Relaxed structures: La4Rh

One point defect at a time was put into La4Rh: Rh vacancy; La-on-Rh antisite. The perfect cell has 30 atoms. Its lattice was held, and the atoms relaxed.

A neutral Rh vacancy in La4Rh (I41/amd), 30-atom cell, relaxed in r2SCAN:
{"group": "I-4m2", "cell": {"a": 8.887, "c": 26.323}, "sites": [["La", "8i", 0, 0.2008, 0.3851], ["La", "8i", 0, 0.2054, 0.0546], ["La", "8i", 0, 0.2116, 0.7262], ["La", "8i", 0, 0.2907, 0.1963], ["La", "8i", 0, 0.2955, 0.5273], ["La", "8i", 0, 0.2971, 0.8652], ["Rh", "2b", 0, 0, 0.5], ["Rh", "4e", 0, 0, 0.1596], ["Rh", "4f", 0, 0.5, 0.0895]]}

A neutral Rh vacancy in La4Rh (I41/amd), 30-atom cell, relaxed in PBEsol:
{"group": "I-4m2", "cell": {"a": 8.711, "c": 25.691}, "sites": [["La", "8i", 0, 0.1966, 0.3852], ["La", "8i", 0, 0.2031, 0.0548], ["La", "8i", 0, 0.2114, 0.7264], ["La", "8i", 0, 0.293, 0.1964], ["La", "8i", 0, 0.2994, 0.5269], ["La", "8i", 0, 0.3021, 0.8649], ["Rh", "2b", 0, 0, 0.5], ["Rh", "4e", 0, 0, 0.159], ["Rh", "4f", 0, 0.5, 0.0906]]}

A neutral La-on-Rh antisite in La4Rh (I41/amd), 30-atom cell, relaxed in r2SCAN:
{"group": "I-4m2", "cell": {"a": 8.887, "c": 26.323}, "sites": [["La", "2b", 0, 0, 0.5], ["La", "8i", 0, 0.2, 0.6126], ["La", "8i", 0, 0.2046, 0.2769], ["La", "8i", 0, 0.2092, 0.9464], ["La", "8i", 0, 0.2967, 0.8054], ["La", "8i", 0, 0.2973, 0.1392], ["La", "8i", 0, 0.3152, 0.4651], ["Rh", "2c", 0, 0.5, 0.25], ["Rh", "4e", 0, 0, 0.1622], ["Rh", "4f", 0, 0.5, 0.589]]}

A neutral La-on-Rh antisite in La4Rh (I41/amd), 30-atom cell, relaxed in PBEsol:
{"group": "I-4m2", "cell": {"a": 8.711, "c": 25.691}, "sites": [["La", "2d", 0, 0.5, 0.75], ["La", "8i", 0, 0.1847, 0.7157], ["La", "8i", 0, 0.1989, 0.3894], ["La", "8i", 0, 0.2008, 0.0553], ["La", "8i", 0, 0.2938, 0.1962], ["La", "8i", 0, 0.2994, 0.527], ["La", "8i", 0, 0.3039, 0.8624], ["Rh", "2b", 0, 0, 0.5], ["Rh", "4e", 0, 0, 0.1607], ["Rh", "4f", 0, 0.5, 0.0886]]}
